Relaxed structures: R-3c AlF3(10-11) on R-3 ZnSnF6(01-12)

4 cells of AlF3(10-11) on 3 of ZnSnF6(01-12), with [01-1-1] along [2-1-10]; the film is strained by +1.6% and −3.7% in the plane and +0.9% along its normal. The learned potential PET-MAD placed the film on the substrate, for up to three pairs of terminations. DFT then relaxed up to 6 Å on each side of the interface, with the rest of the substrate held and the rest of the film rigid, and the same atoms of each slab alone.

The interface (40 Al, 210 F, 15 Sn and 15 Zn atoms), relaxed in r2SCAN+rVV10:
280
Lattice="5 0 0 0 16.4543 0 0 0 53.76" pbc="T T F"
F 3.209 4.758 7.254
F 3.209 10.243 7.254
F 3.209 15.728 7.254
F 1.49 2.898 8.506
F 1.49 8.383 8.506
F 1.49 13.868 8.506
F 0.847 0.159 8.563
F 0.847 5.644 8.563
F 0.847 11.128 8.563
Sn 2.477 4.571 8.997
Sn 2.477 10.056 8.997
Sn 2.477 15.54 8.997
Zn 0.012 1.805 9.198
Zn 0.012 7.29 9.198
Zn 0.012 12.774 9.198
F 3.369 0.788 9.592
F 4.037 3.456 9.579
F 3.369 6.272 9.592
F 4.037 8.941 9.579
F 3.369 11.757 9.592
F 4.037 14.426 9.579
F 1.826 4.374 10.871
F 1.826 9.859 10.871
F 1.826 15.344 10.871
F 0.788 1.616 11.013
F 0.788 7.101 11.013
F 0.788 12.585 11.013
F 4.126 5.192 12.247
F 4.126 10.677 12.247
F 4.126 16.162 12.247
F 3.407 2.421 12.252
F 3.407 7.906 12.252
F 3.407 13.39 12.252
Sn 0 1.39 12.803
Zn 2.5 4.132 12.803
Sn 0 6.875 12.803
Zn 2.5 9.617 12.803
Sn 0 12.359 12.803
Zn 2.5 15.102 12.803
F 1.609 0.372 13.344
F 0.87 3.082 13.35
F 1.609 5.856 13.344
F 0.87 8.567 13.35
F 1.609 11.341 13.344
F 0.87 14.052 13.35
F 4.261 1.165 14.625
F 4.261 6.649 14.625
F 4.261 12.134 14.625
F 3.239 3.894 14.662
F 3.239 9.379 14.662
F 3.239 14.864 14.662
F 1.63 1.977 15.938
F 0.891 4.687 15.943
F 1.63 7.462 15.938
F 0.891 10.172 15.943
F 1.63 12.946 15.938
F 0.891 15.657 15.943
Zn 0 0.927 16.485
Sn 2.5 3.669 16.485
Zn 0 6.411 16.485
Sn 2.5 9.154 16.485
Zn 0 11.896 16.485
Sn 2.5 14.638 16.485
F 4.109 2.651 17.026
F 3.37 5.361 17.032
F 4.109 8.136 17.026
F 3.37 10.846 17.032
F 4.109 13.62 17.026
F 3.37 16.331 17.032
F 0.739 0.689 18.344
F 1.761 3.444 18.307
F 0.739 6.173 18.344
F 1.761 8.928 18.307
F 0.739 11.658 18.344
F 1.761 14.413 18.307
F 3.391 1.481 19.625
F 4.13 4.256 19.619
F 3.391 6.966 19.625
F 4.13 9.741 19.619
F 3.391 12.451 19.625
F 4.13 15.226 19.619
Zn 2.489 8.698 20.14
Sn 4.999 0.461 20.153
Zn 2.498 3.201 20.164
Sn 4.995 5.941 20.17
Sn 4.995 11.431 20.163
Zn 2.491 14.173 20.155
F 0.85 2.169 20.668
F 1.609 4.932 20.698
F 0.879 7.617 20.726
F 1.625 10.43 20.661
F 0.867 13.112 20.711
F 1.597 15.893 20.697
F 4.275 0.253 21.961
F 4.35 5.681 22.029
F 3.219 8.435 21.984
F 4.299 11.165 21.983
F 3.228 13.912 21.985
F 3.152 3.089 22.068
F 1.596 1.113 23.19
F 0.953 9.312 23.189
F 1.705 12.029 23.417
F 0.904 14.679 23.372
F 0.829 3.76 23.594
F 1.624 6.549 23.59
Sn 2.508 8.287 23.807
Sn 2.577 13.744 23.84
Zn 0.022 16.422 23.821
Sn 2.477 2.709 23.884
Zn 0.074 10.973 23.881
Zn 4.923 5.479 23.996
F 4.149 7.301 24.188
F 4.167 12.653 24.191
F 3.292 15.542 24.165
F 4.117 1.755 24.319
F 3.218 4.434 24.494
F 3.455 9.889 24.458
F 0.821 0.2 25.554
F 1.51 8.46 25.563
F 1.998 2.283 25.81
F 0.785 10.754 25.792
F 2.279 13.611 25.792
F 0.038 5.374 26.006
F 4.724 14.24 26.132
F 3.49 7.234 26.643
F 2.924 15.982 26.923
Al 1.552 0.878 26.964
Al 1.056 9.505 26.959
Al 3.782 5.67 27.215
Al 3.43 14.136 27.185
F 3.669 3.925 27.548
F 3.678 12.255 27.587
F 0.064 1.909 27.698
F 1.065 7.965 27.801
F 4.619 9.904 27.876
F 2.219 10.232 28.034
F 0.765 16.149 27.95
F 2.165 5.709 28.058
F 2.539 1.724 28.17
F 1.954 13.934 28.181
F 4.735 5.983 28.629
F 4.429 14.29 28.703
Al 3.869 2.677 28.871
Al 3.664 11.047 28.897
Al 1.24 6.803 29.141
Al 1.024 14.992 29.217
F 0.215 3.544 29.651
F 2.737 7.593 29.669
F 0.157 11.7 29.658
F 2.589 15.826 29.73
F 2.694 3.674 29.932
F 2.616 11.981 29.981
F 0.252 7.933 30.123
F 3.755 1.556 30.312
F 3.611 9.796 30.279
F 0.205 16.121 30.259
F 1.274 5.688 30.521
F 1.119 13.893 30.589
Al 1.272 3.982 31.039
Al 3.734 8.158 31.053
Al 1.205 12.208 31.071
Al 3.68 16.366 31.066
F 1.299 2.309 31.621
F 3.782 6.455 31.639
F 1.276 10.526 31.619
F 3.746 14.659 31.649
F 2.248 0.095 32.084
F 4.748 4.208 32.084
F 2.248 8.322 32.084
F 4.748 12.435 32.084
F 4.76 0.421 32.44
F 2.26 4.534 32.44
F 4.76 8.648 32.44
F 2.26 12.761 32.44
Al 1.272 1.225 33.051
Al 3.772 5.338 33.051
Al 1.272 9.452 33.051
Al 3.772 13.566 33.051
F 2.781 2.03 33.664
F 0.281 6.143 33.664
F 2.781 10.257 33.664
F 0.281 14.37 33.664
F 0.293 2.355 34.017
F 2.793 6.468 34.017
F 0.293 10.582 34.017
F 2.793 14.695 34.017
F 1.272 0.132 34.466
F 3.772 4.246 34.466
F 1.272 8.36 34.466
F 3.772 12.473 34.466
Al 3.835 2.561 35.039
Al 1.335 6.674 35.039
Al 3.835 10.788 35.039
Al 1.335 14.901 35.039
F 3.898 0.875 35.61
F 1.398 4.989 35.61
F 3.898 9.102 35.61
F 1.398 13.216 35.61
F 2.376 2.766 36.059
F 4.876 6.88 36.059
F 2.376 10.993 36.059
F 4.876 15.107 36.059
F 4.888 3.093 36.414
F 2.388 7.206 36.414
F 4.888 11.32 36.414
F 2.388 15.433 36.414
Al 1.4 3.897 37.026
Al 3.9 8.01 37.026
Al 1.4 12.124 37.026
Al 3.9 16.237 37.026
F 0.409 0.588 37.639
F 2.909 4.701 37.639
F 0.409 8.815 37.639
F 2.909 12.929 37.639
F 2.922 0.913 37.992
F 0.422 5.027 37.992
F 2.922 9.14 37.992
F 0.422 13.254 37.992
F 1.4 2.804 38.441
F 3.9 6.918 38.441
F 1.4 11.032 38.441
F 3.9 15.145 38.441
Al 1.464 1.119 39.013
Al 3.964 5.233 39.013
Al 1.464 9.346 39.013
Al 3.964 13.46 39.013
F 4.027 3.547 39.584
F 1.527 7.661 39.584
F 4.027 11.774 39.584
F 1.527 15.888 39.584
F 0.005 1.325 40.033
F 2.505 5.438 40.033
F 0.005 9.552 40.033
F 2.505 13.665 40.033
F 2.517 1.651 40.389
F 0.017 5.764 40.389
F 2.517 9.878 40.389
F 0.017 13.992 40.389
Al 4.03 2.469 41.008
Al 1.498 6.523 41.01
Al 4.03 10.696 41.008
Al 1.498 14.75 41.01
F 3.009 7.342 41.506
F 3.009 15.569 41.506
F 0.482 3.18 41.9
F 0.482 11.407 41.9
F 2.975 3.533 41.96
F 0.536 7.705 41.994
F 2.975 11.76 41.96
F 0.536 15.932 41.994
F 3.876 1.329 42.341
F 3.876 9.556 42.341
F 1.533 5.414 42.447
F 1.533 13.641 42.447
Al 3.97 7.913 42.866
Al 3.97 16.14 42.866
Al 1.722 3.692 43.225
Al 1.722 11.92 43.225
F 4.162 6.246 43.426
F 4.162 14.473 43.426
F 2.468 7.912 43.864
F 2.468 16.139 43.864
F 1.679 2.031 43.962
F 1.679 10.258 43.962
F 4.708 0.45 44.335
F 4.708 8.678 44.335
F 3.005 4.311 44.35
F 3.005 12.538 44.35
F 0.503 4.172 44.469
F 0.503 12.399 44.469
Al 1.3 0.284 44.983
Al 4.406 5.424 44.962
Al 1.3 8.511 44.983
Al 4.406 13.652 44.962
F 0.773 6.717 45.239
F 0.773 14.944 45.239
F 3.691 5.683 46.418
F 3.691 13.91 46.418
F 1.693 0.862 46.461
F 1.693 9.089 46.461

The strained slab of R-3c AlF3(10-11) alone (40 Al and 120 F atoms), relaxed in r2SCAN+rVV10:
160
Lattice="5 0 0 0 16.4543 0 0 0 34.56" pbc="T T F"
F 1.376 1.618 6.869
F 1.386 9.843 6.869
F 4.456 5.305 7.038
F 4.447 13.527 7.038
F 3.398 7.41 8.169
F 3.391 15.645 8.175
Al 1.146 1.176 8.397
Al 3.643 5.737 8.403
Al 1.154 9.402 8.398
Al 3.64 13.969 8.406
F 3.631 3.897 8.907
F 1.007 7.793 8.901
F 3.622 12.125 8.904
F 1.002 16.018 8.893
F 4.693 1.693 9.175
F 4.701 9.923 9.174
F 2.067 5.62 9.3
F 2.065 13.842 9.301
F 2.235 1.873 9.538
F 2.241 10.098 9.54
F 4.659 5.921 9.855
F 4.662 14.157 9.856
Al 3.688 2.758 10.231
Al 3.692 10.987 10.229
Al 1.165 6.729 10.346
Al 1.167 14.96 10.344
F 0.189 3.459 10.915
F 2.651 7.57 10.918
F 0.186 11.696 10.917
F 2.652 15.799 10.919
F 2.671 3.768 11.281
F 0.187 7.906 11.287
F 2.676 11.997 11.282
F 0.191 16.128 11.294
F 3.664 1.55 11.605
F 3.651 9.778 11.601
F 1.192 5.677 11.78
F 1.191 13.91 11.78
Al 1.219 3.981 12.307
Al 3.712 8.115 12.281
Al 1.22 12.211 12.306
Al 3.714 16.339 12.282
F 1.27 2.287 12.863
F 3.78 6.422 12.868
F 1.276 10.52 12.866
F 3.784 14.644 12.867
F 2.247 0.076 13.319
F 4.747 4.19 13.319
F 2.247 8.303 13.319
F 4.747 12.417 13.319
F 4.759 0.402 13.674
F 2.259 4.516 13.674
F 4.759 8.629 13.674
F 2.259 12.743 13.674
Al 1.271 1.206 14.285
Al 3.771 5.32 14.285
Al 1.271 9.433 14.285
Al 3.771 13.547 14.285
F 2.78 2.011 14.898
F 0.28 6.125 14.898
F 2.78 10.238 14.898
F 0.28 14.352 14.898
F 0.293 2.336 15.252
F 2.793 6.45 15.252
F 0.293 10.563 15.252
F 2.793 14.677 15.252
F 1.271 0.114 15.7
F 3.771 4.228 15.7
F 1.271 8.341 15.7
F 3.771 12.455 15.7
Al 3.835 2.542 16.273
Al 1.335 6.656 16.273
Al 3.835 10.77 16.273
Al 1.335 14.883 16.273
F 3.897 0.857 16.844
F 1.397 4.97 16.844
F 3.897 9.084 16.844
F 1.397 13.197 16.844
F 2.375 2.748 17.293
F 4.875 6.862 17.293
F 2.375 10.975 17.293
F 4.875 15.089 17.293
F 4.888 3.074 17.648
F 2.388 7.188 17.648
F 4.888 11.301 17.648
F 2.388 15.415 17.648
Al 1.399 3.878 18.26
Al 3.899 7.992 18.26
Al 1.399 12.105 18.26
Al 3.899 16.219 18.26
F 0.408 0.569 18.873
F 2.909 4.683 18.873
F 0.408 8.796 18.873
F 2.909 12.91 18.873
F 2.921 0.894 19.226
F 0.421 5.008 19.226
F 2.921 9.122 19.226
F 0.421 13.235 19.226
F 1.399 2.786 19.675
F 3.899 6.899 19.675
F 1.399 11.013 19.675
F 3.899 15.127 19.675
Al 1.463 1.101 20.247
Al 3.963 5.214 20.247
Al 1.463 9.328 20.247
Al 3.963 13.441 20.247
F 4.026 3.529 20.818
F 1.526 7.642 20.818
F 4.026 11.756 20.818
F 1.526 15.869 20.818
F 0.004 1.306 21.267
F 2.504 5.42 21.267
F 0.004 9.533 21.267
F 2.504 13.647 21.267
F 2.516 1.632 21.623
F 0.016 5.746 21.623
F 2.516 9.86 21.623
F 0.016 13.973 21.623
Al 4.03 2.451 22.243
Al 1.497 6.504 22.244
Al 4.03 10.678 22.243
Al 1.497 14.731 22.244
F 3.009 7.323 22.741
F 3.009 15.55 22.741
F 0.481 3.161 23.134
F 0.481 11.388 23.134
F 2.974 3.515 23.194
F 0.535 7.687 23.228
F 2.974 11.742 23.194
F 0.535 15.914 23.228
F 3.876 1.311 23.576
F 3.876 9.538 23.576
F 1.532 5.395 23.681
F 1.532 13.622 23.681
Al 3.969 7.895 24.1
Al 3.969 16.122 24.1
Al 1.721 3.674 24.459
Al 1.721 11.901 24.459
F 4.161 6.227 24.66
F 4.161 14.454 24.66
F 2.467 7.893 25.099
F 2.467 16.12 25.099
F 1.679 2.012 25.196
F 1.679 10.239 25.196
F 4.707 0.432 25.569
F 3.004 4.292 25.584
F 4.707 8.659 25.569
F 3.004 12.519 25.584
F 0.502 4.153 25.703
F 0.502 12.38 25.703
Al 1.3 0.266 26.217
Al 4.405 5.406 26.196
Al 1.3 8.493 26.217
Al 4.405 13.633 26.196
F 0.772 6.699 26.473
F 0.772 14.926 26.473
F 1.692 0.843 27.695
F 3.69 5.665 27.652
F 1.692 9.07 27.695
F 3.69 13.892 27.652
